Relaxed point defects in KBa3Ga5Se10Cl2 (P1)

Each is one defect in a periodic cell, named by the atoms that it adds and removes. Nearby atoms may have rearranged, and its site needn't be the most stable one. Unless it was free, the lattice is the bulk crystal's, which may come from another functional.

Se in place of one Ba atom (Ba8Cl6Ga15K3Se31, charge -1, atomic moments summing to 0.6 μB), loosely relaxed in r2SCAN+rVV10:
63
Lattice="-4.382 -4.3393 7.8248 -8.6076 8.6364 0.0441 -12.8261 -4.2809 -7.7283" pbc="T T T"
Se -15.537 2.853 -5.69
Cl -13.87 -2.169 -5.469
Se -19.039 4.827 -5.489
Se -17.492 -0.663 -5.439
Ga -19.878 2.883 -4.435
Ga -16.627 1.266 -4.274
Ba -16.054 -3.126 -3.456
Ba -11.608 -0.901 -3.48
Ba -20.489 -0.949 -3.384
Ba -16.007 5.263 -3.394
Se -13.208 -4.98 -3.117
Se -14.958 0.253 -2.91
Se -9.669 2.021 -2.907
Se -18.363 2.033 -2.829
Se -12.891 3.882 -2.839
Se -11.783 -3.791 -1.69
Cl -9.337 -1.904 -1.715
Ga -13.986 2.071 -1.663
Cl -18.32 -2.196 -1.603
Ga -22.716 1.912 -1.532
Se -15.893 -5.438 -0.631
Se -22.413 -2.361 -0.559
Se -5.143 -2.339 -0.571
Se -14.084 -2.191 -0.623
Se -15.852 3.11 -0.608
Se -7.287 3.068 -0.628
Se -12.131 1.023 -0.544
Se -20.786 1.085 -0.455
Se -3.574 1.051 -0.467
K -0.114 0.051 0.019
Ba -10.884 4.118 0.081
Ba -19.404 -4.485 0.179
K -17.375 0.217 0.176
K -8.615 0.084 0.306
Ga -6.231 4.65 0.768
Ga -14.788 -3.927 0.868
Ga -21.786 -0.583 0.917
Ga -13.16 -0.564 0.917
Ga -4.586 -0.589 0.947
Ga -14.879 4.701 0.863
Se -8.139 5.56 1.895
Se -16.72 -3.005 1.979
Se -8.154 -3.031 1.96
Se -11.294 -1.447 2.084
Se -13.194 -5.013 2.235
Se -2.722 -1.493 2.209
Se -14.801 0.499 2.309
Cl -9.762 2.158 2.331
Se -13.278 3.613 2.338
Se -6.144 0.435 2.459
Cl -18.334 2.014 2.478
Ga -12.331 -3.137 3.421
Ga -15.692 -1.402 3.447
Ga -7.127 -1.513 3.473
Ga -12.44 5.482 3.588
Ba -16.266 3.246 4.302
Ba -11.831 0.88 4.352
Se -10.727 -4.127 4.898
Se -5.578 -2.485 5.015
Se -8.71 -0.489 4.96
Se -10.858 4.373 4.998
Ga -9.789 -2.325 6.111
Cl -14.091 1.992 6.13

Se in place of one Ga atom (Ba9Cl6Ga14K3Se31, charge +3), loosely relaxed in r2SCAN+rVV10:
63
Lattice="-4.382 -4.3393 7.8248 -8.6076 8.6364 0.0441 -12.8261 -4.2809 -7.7283" pbc="T T T"
Se -19.033 4.647 -5.777
Cl -13.766 -2.167 -5.517
Se -17.535 -0.694 -5.446
Ga -19.958 2.913 -4.412
Ga -16.667 1.242 -4.269
Ba -16.2 5.157 -3.579
Ba -15.919 -3.039 -3.483
Ba -20.455 -1.123 -3.544
Ba -11.836 -0.793 -3.442
Se -12.98 -4.804 -2.931
Se -9.769 2.017 -2.915
Se -18.305 2.2 -2.856
Se -13.041 3.93 -2.918
Se -15.041 0.286 -2.831
Se -17.393 -5.849 -2.159
Cl -9.738 -2.297 -1.779
Ga -22.409 1.879 -1.789
Cl -18.299 -2.252 -1.662
Ga -14.098 2.154 -1.644
Se -13.877 -2.333 -0.714
Se -5.343 -2.252 -0.608
Se -20.627 0.82 -0.628
Se -3.543 1.105 -0.642
Se -7.382 2.926 -0.554
Se -12.251 1.126 -0.51
Se -15.928 3.223 -0.47
Se -15.697 -5.939 -0.427
Ba -10.97 -4.544 -0.075
K -0.254 -0.122 -0.004
K -8.744 -0.037 0.058
K -17.286 0.095 0.057
Ba -10.973 4.163 0.249
Ba -19.345 -4.447 0.311
Ga -14.891 -3.854 0.786
Ga -21.732 -0.773 0.755
Ga -13.257 -0.58 0.833
Ga -4.523 -0.553 0.812
Ga -6.368 4.537 0.822
Ga -14.863 4.801 0.948
Se -16.765 -2.961 1.913
Se -8.197 5.54 1.939
Se -19.928 -1.62 2.03
Se -11.376 -1.54 1.987
Se -8.135 -2.859 2.13
Se -2.696 -1.384 2.102
Se -13.378 -5.049 2.235
Cl -18.53 2.143 2.215
Se -14.844 0.511 2.271
Se -6.217 0.465 2.339
Cl -9.842 2.004 2.25
Se -13.459 3.891 2.683
Ga -12.464 -3.122 3.417
Ga -15.766 -1.357 3.441
Se -6.948 -1.428 3.582
Ga -12.263 5.711 3.698
Ba -11.984 0.843 4.242
Ba -16.446 2.989 4.301
Se -10.728 -4.019 4.798
Se -10.699 4.381 4.862
Se -8.657 -0.048 5.367
Ga -9.857 -2.246 6.137
Cl -14.203 1.881 6.093
Se -9.852 1.685 6.961

Se in place of one Ga atom (Ba9Cl6Ga14K3Se31, charge +1), relaxed in r2SCAN+rVV10:
63
Lattice="-4.382 -4.3393 7.8248 -8.6076 8.6364 0.0441 -12.8261 -4.2809 -7.7283" pbc="T T T"
Se -15.568 2.768 -5.718
Cl -13.896 -2.207 -5.511
Se -17.521 -0.716 -5.524
Se -19.018 4.75 -5.514
Ga -19.965 2.889 -4.365
Ga -16.651 1.179 -4.292
Ba -20.473 -0.952 -3.454
Ba -11.822 -0.948 -3.504
Ba -16.143 5.167 -3.475
Ba -15.914 -3.226 -3.349
Se -12.938 -4.786 -2.88
Se -14.994 0.191 -2.89
Se -18.378 1.937 -2.85
Se -9.803 1.939 -2.828
Se -12.997 3.901 -2.847
Cl -9.729 -2.301 -1.741
Cl -18.315 -2.232 -1.677
Ga -14.054 2.048 -1.684
Ga -22.578 2.027 -1.638
Se -7.241 3.091 -0.764
Se -22.494 -2.381 -0.663
Se -3.493 1.039 -0.668
Se -13.793 -2.314 -0.594
Se -5.407 -2.276 -0.577
Se -15.915 3.084 -0.602
Se -15.798 -5.594 -0.497
Se -20.746 0.969 -0.523
Se -12.213 1.086 -0.49
K -0.076 -0.01 -0.004
Ba -10.856 -4.563 0.052
K -17.22 0.018 0.093
K -8.655 -0.021 0.063
Ba -11.005 4.188 0.162
Ba -19.334 -4.443 0.257
Ga -6.274 4.654 0.731
Ga -4.551 -0.539 0.803
Ga -14.811 -3.895 0.867
Ga -21.795 -0.651 0.88
Ga -13.211 -0.556 0.93
Ga -15.05 4.728 0.888
Se -8.447 -3.251 1.898
Se -8.162 5.569 1.878
Se -16.72 -2.979 1.973
Se -2.705 -1.414 2.054
Se -11.354 -1.42 2.174
Cl -9.758 2.124 2.227
Se -13.262 -5.002 2.337
Se -6.131 0.638 2.316
Cl -18.52 1.926 2.251
Se -14.821 0.5 2.369
Se -13.467 3.828 2.523
Se -6.991 -1.396 3.428
Ga -12.431 -3.076 3.522
Ga -15.742 -1.389 3.506
Ga -12.381 5.681 3.584
Ba -16.444 3.039 4.226
Ba -11.883 1.072 4.295
Se -10.774 -4.127 4.883
Se -10.819 4.506 4.92
Se -8.525 -0.332 5.001
Se -5.167 -1.697 5.107
Ga -9.752 -2.318 6.034
Cl -14.199 1.994 6.105

Se in place of one Ga atom (Ba9Cl6Ga14K3Se31, charge +4, atomic moments summing to 0.7 μB), loosely relaxed in r2SCAN+rVV10:
63
Lattice="-4.382 -4.3393 7.8248 -8.6076 8.6364 0.0441 -12.8261 -4.2809 -7.7283" pbc="T T T"
Se -19.04 4.638 -5.785
Cl -13.763 -2.185 -5.514
Se -17.524 -0.705 -5.459
Ga -19.973 2.902 -4.429
Ga -16.67 1.233 -4.272
Ba -16.236 5.126 -3.597
Ba -15.931 -3.037 -3.493
Ba -20.42 -1.075 -3.521
Ba -11.853 -0.836 -3.432
Se -13.007 -4.832 -2.951
Se -9.801 1.986 -2.868
Se -18.322 2.187 -2.867
Se -13.047 3.922 -2.885
Se -15.055 0.283 -2.808
Se -17.38 -5.84 -2.163
Cl -9.728 -2.297 -1.766
Ga -22.424 1.856 -1.788
Cl -18.282 -2.239 -1.649
Ga -14.116 2.144 -1.617
Se -13.863 -2.36 -0.7
Se -3.502 1.112 -0.665
Se -5.471 -2.117 -0.642
Se -20.638 0.818 -0.616
Se -7.344 2.891 -0.59
Se -12.261 1.106 -0.48
Se -15.952 3.239 -0.477
Se -15.703 -5.959 -0.42
Ba -10.964 -4.564 -0.08
K -8.862 8.505 0.025
K -8.785 -0.058 0.119
K -17.299 0.103 0.082
Ba -19.314 -4.448 0.315
Ba -10.914 4.119 0.272
Ga -14.902 -3.875 0.797
Ga -21.738 -0.79 0.756
Ga -13.289 -0.602 0.844
Ga -4.536 -0.488 0.811
Ga -6.361 4.516 0.812
Ga -14.902 4.846 0.913
Se -16.765 -2.971 1.932
Se -8.195 5.523 1.916
Se -19.925 -1.63 2.032
Se -11.403 -1.575 2.019
Se -2.709 -1.398 2.047
Se -13.384 -5.075 2.249
Se -8.146 -2.832 2.164
Se -14.845 0.492 2.299
Cl -9.792 1.991 2.263
Cl -18.54 2.162 2.252
Se -6.216 0.502 2.357
Se -13.459 3.936 2.615
Ga -12.547 -3.14 3.428
Ga -15.78 -1.376 3.464
Se -6.917 -1.407 3.59
Ga -12.262 5.728 3.685
Ba -11.955 0.883 4.224
Ba -16.381 2.936 4.278
Se -10.6 -3.903 4.679
Se -10.707 4.37 4.834
Se -8.621 -0.004 5.355
Ga -9.764 -2.151 6.13
Cl -14.183 1.844 6.101
Se -9.862 1.685 6.955

Se in place of one Ga atom (Ba9Cl6Ga14K3Se31, charge +2, atomic moments summing to 0.7 μB), loosely relaxed in r2SCAN+rVV10:
63
Lattice="-4.382 -4.3393 7.8248 -8.6076 8.6364 0.0441 -12.8261 -4.2809 -7.7283" pbc="T T T"
Se -15.593 2.752 -5.719
Se -19.047 4.731 -5.563
Cl -13.868 -2.161 -5.533
Se -17.545 -0.737 -5.502
Ga -19.982 2.888 -4.38
Ga -16.679 1.183 -4.272
Ba -20.442 -0.983 -3.458
Ba -11.844 -0.895 -3.481
Ba -16.174 5.188 -3.523
Ba -15.907 -3.133 -3.421
Se -12.969 -4.799 -2.888
Se -13.028 3.911 -2.865
Se -15.031 0.226 -2.846
Se -9.823 1.939 -2.85
Se -18.392 1.98 -2.842
Cl -9.735 -2.285 -1.74
Cl -18.285 -2.234 -1.664
Ga -22.524 1.965 -1.676
Ga -14.095 2.091 -1.656
Se -7.259 3.057 -0.76
Se -3.498 1.056 -0.669
Se -13.845 -2.328 -0.639
Se -5.375 -2.251 -0.602
Se -15.799 -5.774 -0.454
Se -20.722 0.941 -0.506
Se -12.255 1.102 -0.481
Se -15.945 3.161 -0.54
Ba -10.921 -4.52 0.02
K -8.65 0.005 0.039
K -17.272 0.061 0.102
K -8.748 8.561 0.052
Ba -10.969 4.162 0.186
Ba -19.395 -4.41 0.258
Ga -6.286 4.625 0.727
Ga -14.888 -3.877 0.824
Ga -4.509 -0.55 0.802
Ga -21.814 -0.688 0.857
Ga -13.249 -0.573 0.901
Ga -14.943 4.765 0.896
Se -16.77 -2.967 1.949
Se -8.163 5.545 1.878
Se -8.294 -3.058 1.991
Se -11.38 -1.475 2.108
Se -2.673 -1.407 2.064
Cl -18.514 2.051 2.237
Cl -9.742 2.079 2.223
Se -13.341 -5.016 2.283
Se -6.13 0.562 2.346
Se -14.835 0.499 2.35
Se -13.459 3.869 2.59
Ga -12.474 -3.099 3.485
Ga -15.769 -1.384 3.489
Se -6.933 -1.433 3.494
Ga -12.304 5.702 3.637
Ba -11.879 1.011 4.264
Ba -16.432 2.998 4.274
Se -10.772 -4.117 4.825
Se -10.752 4.448 4.896
Se -8.501 -0.335 5.006
Se -4.903 -1.627 5.299
Ga -9.773 -2.33 6.031
Cl -14.178 1.934 6.092
Se -9.652 1.834 7.041

K in place of one Cl atom (Ba9Cl5Ga15K4Se30, charge +2), loosely relaxed in r2SCAN+rVV10:
63
Lattice="-4.382 -4.3393 7.8248 -8.6076 8.6364 0.0441 -12.8261 -4.2809 -7.7283" pbc="T T T"
Cl -13.984 -2.177 -5.602
Se -17.512 -0.594 -5.488
Se -18.971 4.876 -5.415
Ga -16.586 1.292 -4.351
Ga -19.938 2.968 -4.353
Ba -11.877 -0.981 -3.651
Ba -16.065 -3.39 -3.621
Ba -20.473 -0.958 -3.531
Ba -16.328 4.921 -3.072
Se -14.899 0.272 -3.017
Se -12.964 -4.665 -2.949
Se -13.035 3.963 -2.867
Se -9.828 1.928 -2.846
Se -18.29 2.073 -2.841
Cl -18.366 -2.393 -1.855
Ga -13.964 -6.498 -1.706
Cl -9.767 -2.035 -1.715
Ga -14.044 2.066 -1.685
Se -15.848 -5.453 -0.654
Se -7.31 3.152 -0.686
Se -5.409 -2.418 -0.611
Se -22.363 -2.246 -0.59
Se -13.912 -2.201 -0.625
Se -3.682 1.049 -0.458
Se -12.214 1.105 -0.499
Se -20.681 1.177 -0.47
K -16.719 -0.426 -0.394
Se -15.938 2.947 -0.414
Ba -11.217 -4.094 -0.092
K -17.151 -8.533 0.147
Ba -19.467 -4.5 0.076
K -8.685 0.141 0.079
Ba -10.87 4.133 0.142
Ga -6.233 4.757 0.712
Ga -14.864 -3.88 0.815
Ga -4.696 -0.683 0.863
Ga -21.774 -0.47 0.903
Ga -13.259 -0.486 0.945
Ga -14.89 4.612 0.969
Se -16.776 -2.982 1.93
Se -8.106 5.662 1.901
Se -2.754 -1.559 1.994
K -18.102 1.538 2
Se -8.227 -3.216 2.058
Se -19.895 -1.345 2.126
Se -11.402 -1.416 2.152
Se -13.264 -4.97 2.287
Se -6.282 0.397 2.283
Cl -9.746 2.125 2.269
Se -14.921 0.494 2.411
Se -13.284 3.608 2.465
Ga -7.209 -1.471 3.436
Ga -12.427 -3.096 3.545
Ga -15.804 -1.437 3.504
Ga -12.37 5.538 3.567
Ba -11.731 1.017 4.394
Ba -16.001 3.567 4.74
Se -10.782 -4.233 4.873
Se -8.772 -0.506 4.948
Se -5.517 -2.291 4.952
Se -10.709 4.538 4.952
Ga -9.869 -2.345 6.074
Cl -13.951 1.992 6.253

K in place of one Cl atom (Ba9Cl5Ga15K4Se30, charge +4), loosely relaxed in r2SCAN+rVV10:
63
Lattice="-4.382 -4.3393 7.8248 -8.6076 8.6364 0.0441 -12.8261 -4.2809 -7.7283" pbc="T T T"
K -12.791 -4.239 -7.679
Cl -13.924 -2.275 -5.525
Se -17.454 -0.741 -5.549
Se -15.363 2.871 -5.531
Se -10.414 -3.664 -5.381
Ga -16.68 1.101 -4.291
Ga -19.927 2.969 -4.345
Ba -16.044 -3.501 -3.602
Ba -20.354 -1.014 -3.607
Se -13.805 3.575 -3.603
Ba -11.976 -0.906 -3.539
Ba -16.577 5.175 -2.958
Se -12.916 -4.701 -2.901
Se -15.108 0.042 -2.904
Se -18.306 2.052 -2.858
Se -10.018 2.101 -2.827
Cl -18.359 -2.53 -1.881
Ga -14.402 1.928 -1.674
Cl -9.905 -1.813 -1.55
Ga -22.482 2.089 -1.633
Se -7.205 3.337 -0.768
Se -13.799 6.013 -0.723
Se -15.776 -5.567 -0.626
Se -13.982 -2.19 -0.583
Se -12.422 1.261 -0.56
Se -3.628 0.972 -0.514
Se -16.124 3.031 -0.425
K -17.031 -0.43 -0.286
Se -20.542 1.276 -0.339
Se -21.73 -2.217 -0.136
Ba -19.272 -4.75 0.02
Ba -11.26 -3.946 0.006
K -8.518 0.294 0.015
Ba -10.724 4.14 0.204
Ga -14.83 -3.958 0.813
Ga -4.575 -0.837 0.76
Ga -6.096 4.803 0.751
Ga -13.377 -0.401 0.926
Ga -14.852 4.587 0.914
Ga -21.74 -0.18 1.077
Se -8.013 5.707 1.834
Se -16.792 -3.117 1.854
Se -8.173 -3.162 2.008
Se -2.665 -1.654 1.99
K -18.209 2.007 2.057
Se -11.508 -1.301 2.161
Se -6.141 0.293 2.172
Cl -9.652 2.087 2.229
Se -15.14 0.558 2.341
Se -13.269 -4.917 2.4
Se -13.25 3.553 2.411
Ga -15.873 -1.469 3.3
Ga -7.119 -1.464 3.425
Ga -12.549 -2.951 3.593
Ga -12.295 5.442 3.567
Ba -11.681 1.092 4.355
Ba -15.905 3.595 4.67
Se -10.861 -4.095 4.878
Se -5.435 -2.346 4.937
Se -8.669 -0.469 4.957
Se -10.596 4.454 4.993
Ga -9.796 -2.294 6.076
Cl -13.938 1.975 6.208

K in place of one Cl atom (Ba9Cl5Ga15K4Se30, charge -2), relaxed in r2SCAN+rVV10:
63
Lattice="-4.382 -4.3393 7.8248 -8.6076 8.6364 0.0441 -12.8261 -4.2809 -7.7283" pbc="T T T"
Cl -13.876 -2.335 -5.749
Se -17.583 -0.673 -5.696
Se -15.618 2.795 -5.681
Se -18.927 4.871 -5.192
Ga -16.619 1.043 -4.355
Ga -19.898 2.913 -4.206
Ba -15.968 -3.35 -3.592
Ba -11.802 -0.852 -3.566
Ba -20.499 -1.017 -3.427
Se -14.999 -0.188 -3.182
Se -12.551 4.396 -2.851
Ba -16.231 4.79 -2.909
Se -12.854 -4.654 -2.79
Se -18.272 1.82 -2.805
Se -9.594 1.844 -2.815
Ga -14.347 2.2 -1.997
Cl -18.293 -2.347 -1.73
Ga -13.988 -6.424 -1.616
Cl -9.825 -2.177 -1.606
Se -4.022 1.052 -0.843
Se -12.303 1.169 -0.722
Se -7.488 3.312 -0.696
Se -15.881 -5.322 -0.618
Se -5.805 -2.303 -0.552
Se -13.793 -2.234 -0.625
Se -22.693 -2.031 -0.533
K -16.45 -0.34 -0.43
Se -20.757 1.15 -0.38
Se -16.511 3.057 0.039
Ba -10.815 4.084 -0.041
Ba -19.41 -4.646 0.054
K -25.484 0.077 0.143
K -8.774 0.069 0.225
Ba -10.985 -4.255 0.387
Ga -4.824 -0.553 0.736
Ga -6.357 4.813 0.712
Ga -13.031 -0.49 0.822
Ga -14.9 -3.723 0.895
Ga -21.827 -0.462 1.039
Ga -15.15 4.691 1.074
Se -2.858 -1.449 1.833
Se -16.776 -2.709 2.03
K -17.978 0.894 2.007
Se -11.247 -1.409 2.145
Se -8.165 5.665 2.058
Se -13.454 -4.819 2.348
Se -8.245 -2.904 2.344
Se -14.606 0.513 2.341
Cl -9.815 2.208 2.281
Se -13.291 3.73 2.332
Se -6.216 0.553 2.368
Ga -12.416 5.652 3.466
Ga -15.512 -1.303 3.618
Ga -7.172 -1.235 3.617
Se -10.582 -5.446 3.69
Ga -11.855 -3.26 3.824
Ba -11.83 1 4.326
Ba -16.084 3.366 4.528
Se -10.717 4.698 4.87
Se -5.492 -2.276 4.99
Se -8.72 -0.213 5.117
Ga -10.252 -2.233 5.606
Cl -13.91 2.144 6.267

K in place of one Cl atom (Ba9Cl5Ga15K4Se30, charge +3, atomic moments summing to 0.7 μB), relaxed in r2SCAN+rVV10:
63
Lattice="-4.382 -4.3393 7.8248 -8.6076 8.6364 0.0441 -12.8261 -4.2809 -7.7283" pbc="T T T"
Cl -13.959 -2.209 -5.588
Se -17.45 -0.618 -5.561
Se -19.005 4.908 -5.415
Ga -16.608 1.269 -4.36
Ga -19.943 2.973 -4.367
Ba -16.055 -3.415 -3.634
Ba -11.926 -0.974 -3.587
Ba -20.385 -0.911 -3.549
Ba -16.474 4.951 -3.068
Se -14.993 0.198 -2.984
Se -13.267 3.862 -3.011
Se -12.947 -4.675 -2.933
Se -18.32 2.033 -2.865
Se -9.9 1.957 -2.776
Cl -18.354 -2.433 -1.874
Ga -13.95 -6.495 -1.682
Cl -9.808 -1.982 -1.659
Ga -14.177 2.007 -1.658
Se -7.264 3.191 -0.732
Se -13.938 6.155 -0.654
Se -15.847 -5.474 -0.641
Se -13.947 -2.184 -0.567
Se -22.198 -2.212 -0.52
Se -3.635 0.999 -0.497
Se -12.301 1.152 -0.469
Se -20.65 1.229 -0.422
Se -16.024 2.97 -0.411
K -16.826 -0.424 -0.315
Ba -19.365 -4.593 0.031
Ba -11.249 -4.023 -0.033
K -17.168 -8.548 0.119
K -8.641 0.162 0.075
Ba -10.75 4.098 0.18
Ga -6.186 4.771 0.693
Ga -14.879 -3.901 0.84
Ga -4.621 -0.75 0.822
Ga -14.885 4.609 0.927
Ga -13.312 -0.455 0.996
Ga -21.759 -0.381 0.958
Se -8.075 5.681 1.842
Se -8.211 -3.173 2.014
Se -16.79 -3.009 1.954
Se -2.695 -1.608 1.98
K -18.202 1.707 2.021
Se -11.443 -1.378 2.206
Se -19.862 -1.35 2.153
Se -6.208 0.367 2.216
Cl -9.66 2.095 2.286
Se -13.288 -4.952 2.352
Se -15.002 0.525 2.444
Se -13.26 3.586 2.398
Ga -7.157 -1.463 3.407
Ga -15.821 -1.443 3.5
Ga -12.355 5.501 3.537
Ga -12.491 -3.05 3.597
Ba -11.689 1.064 4.398
Ba -15.949 3.566 4.664
Se -10.8 -4.207 4.865
Se -5.487 -2.324 4.928
Se -8.714 -0.516 4.944
Se -10.673 4.529 4.951
Ga -9.824 -2.353 6.064
Cl -13.963 1.971 6.222

K in place of one Cl atom (Ba9Cl5Ga15K4Se30, charge -1, atomic moments summing to 0.6 μB), loosely relaxed in r2SCAN+rVV10:
63
Lattice="-4.382 -4.3393 7.8248 -8.6076 8.6364 0.0441 -12.8261 -4.2809 -7.7283" pbc="T T T"
Cl -13.918 -2.22 -5.689
Se -15.627 2.861 -5.709
Se -17.557 -0.639 -5.613
Se -18.971 4.892 -5.261
Ga -16.634 1.156 -4.35
Ga -19.937 2.951 -4.238
Ba -15.975 -3.298 -3.596
Ba -11.8 -0.885 -3.576
Ba -20.511 -0.997 -3.433
Se -14.927 0.094 -3.1
Ba -16.245 4.883 -3.011
Se -12.895 -4.629 -2.816
Se -9.632 1.786 -2.773
Se -18.297 1.92 -2.811
Se -12.729 4.167 -2.813
Cl -18.308 -2.339 -1.754
Ga -14.212 2.188 -1.781
Ga -14.003 -6.42 -1.639
Cl -9.813 -2.181 -1.602
Se -4.021 1.077 -0.816
Se -7.479 3.291 -0.681
Se -15.897 -5.33 -0.637
Se -5.701 -2.276 -0.623
Se -13.792 -2.228 -0.6
Se -12.292 1.143 -0.585
Se -22.648 -2.084 -0.549
K -16.46 -0.41 -0.421
Se -20.761 1.173 -0.409
Se -16.237 3.006 -0.146
Ba -19.474 -4.622 0.006
Ba -10.785 4.083 0.009
K -25.597 0.086 0.155
K -8.755 0.057 0.239
Ba -10.979 -4.27 0.37
Ga -6.342 4.795 0.728
Ga -4.806 -0.543 0.752
Ga -14.914 -3.755 0.886
Ga -13.082 -0.531 0.931
Ga -21.848 -0.44 0.987
Ga -15.027 4.717 1
Se -2.847 -1.424 1.876
Se -16.799 -2.759 2.008
K -17.922 0.899 1.962
Se -8.167 5.668 2.036
Se -8.205 -2.954 2.214
Se -11.259 -1.433 2.188
Cl -9.792 2.194 2.289
Se -13.266 3.73 2.338
Se -13.443 -4.823 2.35
Se -6.22 0.549 2.369
Se -14.662 0.47 2.467
Ga -12.41 5.657 3.486
Se -10.529 -5.461 3.593
Ga -15.567 -1.426 3.643
Ga -7.19 -1.274 3.559
Ga -11.866 -3.284 3.839
Ba -11.801 1.034 4.351
Ba -16.099 3.41 4.548
Se -10.732 4.677 4.886
Se -5.533 -2.305 4.971
Se -8.759 -0.277 5.049
Ga -10.276 -2.269 5.631
Cl -13.965 2.105 6.247

K in place of one Cl atom (Ba9Cl5Ga15K4Se30, charge -3, atomic moments summing to 0.7 μB), relaxed in r2SCAN+rVV10:
63
Lattice="-4.382 -4.3393 7.8248 -8.6076 8.6364 0.0441 -12.8261 -4.2809 -7.7283" pbc="T T T"
Cl -13.819 -2.336 -5.705
Se -17.578 -0.667 -5.739
Se -15.648 2.78 -5.697
Se -18.964 4.849 -5.194
Ga -16.652 1.034 -4.367
Ga -19.903 2.873 -4.215
Ba -15.959 -3.367 -3.581
Ba -11.814 -0.79 -3.525
Ba -20.486 -1.064 -3.392
Se -15.022 -0.218 -3.233
Ba -16.234 4.819 -2.945
Se -12.845 -4.687 -2.78
Se -18.284 1.793 -2.789
Se -9.76 1.914 -2.775
Se -12.709 4.465 -2.839
Ga -14.395 2.2 -2.021
Cl -18.221 -2.289 -1.677
Ga -14.005 -6.436 -1.609
Cl -9.839 -2.176 -1.617
Se -3.825 1.058 -0.756
Se -12.412 1.165 -0.686
Se -7.44 3.24 -0.736
Se -15.895 -5.331 -0.605
Se -13.787 -2.254 -0.575
Se -5.874 -2.147 -0.564
Se -22.793 -2.018 -0.527
K -16.337 -0.271 -0.452
Se -20.785 1.128 -0.368
Ba -10.771 3.993 -0.129
Se -16.476 3.141 0.014
Ba -19.339 -4.631 0.083
K -25.56 0.05 0.135
K -8.727 0.042 0.237
Ba -10.986 -4.247 0.406
Ga -6.393 4.775 0.692
Ga -4.745 -0.513 0.757
Ga -14.925 -3.732 0.929
Ga -13.055 -0.499 0.896
Ga -21.869 -0.486 1.039
Ga -15.149 4.801 1.056
Se -2.801 -1.462 1.839
K -17.954 0.812 1.89
Se -16.816 -2.683 2.002
Se -8.189 5.615 2.069
Se -11.269 -1.422 2.168
Cl -9.812 2.202 2.273
Se -13.297 3.757 2.262
Se -13.506 -4.876 2.369
Se -8.245 -2.842 2.374
Se -14.653 0.525 2.391
Se -6.15 0.594 2.381
Ga -12.395 5.64 3.433
Se -10.5 -5.565 3.49
Ga -7.129 -1.176 3.635
Ga -15.641 -1.256 3.677
Ga -11.915 -3.395 3.915
Ba -11.792 0.94 4.341
Ba -16.101 3.389 4.518
Se -10.729 4.684 4.878
Se -5.444 -2.263 4.972
Se -8.572 -0.057 5.153
Ga -10.086 -2.283 5.528
Cl -13.92 2.1 6.219

K in place of one Se atom (Ba9Cl6Ga15K4Se29, charge +1), loosely relaxed in r2SCAN+rVV10:
63
Lattice="-4.382 -4.3393 7.8248 -8.6076 8.6364 0.0441 -12.8261 -4.2809 -7.7283" pbc="T T T"
Cl -14.025 -2.142 -5.759
Se -17.487 -0.644 -5.589
Se -15.53 2.941 -5.65
Se -18.929 4.884 -5.414
Ga -19.948 3.006 -4.361
Ga -16.64 1.262 -4.326
Ba -11.867 -1.045 -3.58
Ba -20.475 -0.9 -3.627
Ba -15.999 -3.165 -3.435
Ba -16.015 5.408 -3.368
Se -14.964 0.251 -2.955
Se -12.909 -4.573 -2.937
Se -18.409 1.918 -2.89
Se -9.701 1.945 -2.833
Se -12.904 3.946 -2.811
Ga -14.032 -6.412 -1.835
Cl -18.308 -2.051 -1.763
Cl -9.753 -2.235 -1.721
Ga -14.052 2.095 -1.709
Ga -5.602 1.519 -1.106
Se -15.899 -5.421 -0.676
Se -5.422 -2.215 -0.667
Se -22.396 -2.263 -0.629
Se -13.877 -2.245 -0.622
Se -20.842 1.108 -0.618
Se -12.195 1.074 -0.567
Se -15.924 3.149 -0.633
Se -7.448 3.065 -0.492
K -2.329 0.578 -0.374
K -24.973 -0.166 -0.259
Ba -10.865 -4.496 0.025
K -17.075 0.055 0.067
Ba -10.789 4.124 0.117
Ba -19.372 -4.1 0.194
K -8.904 0.007 0.196
Ga -6.271 4.746 0.713
Ga -14.828 -3.893 0.812
Ga -5.175 -0.266 0.777
Ga -14.891 4.754 0.819
Ga -13.131 -0.568 0.893
Ga -21.736 -0.493 0.912
Se -8.154 5.767 1.811
Se -8.209 -3.11 1.993
Se -16.701 -2.975 2.003
Se -3.144 -1.199 1.978
Se -11.286 -1.518 2.112
Cl -18.474 1.975 2.124
Se -13.28 3.661 2.228
Se -13.267 -4.98 2.288
Se -14.691 0.445 2.42
Cl -9.962 2.054 2.423
Se -6.622 0.412 2.591
Ga -12.506 5.608 3.386
Ga -12.334 -3.148 3.541
Ga -15.697 -1.42 3.532
Ga -7.331 -1.609 3.668
Ba -16.259 2.974 3.954
Ba -11.773 0.672 4.521
Se -10.65 4.725 4.595
Se -10.753 -4.293 4.907
Se -5.53 -2.476 4.962
Se -8.742 -1.006 5.521
Cl -14.134 2.149 6.099
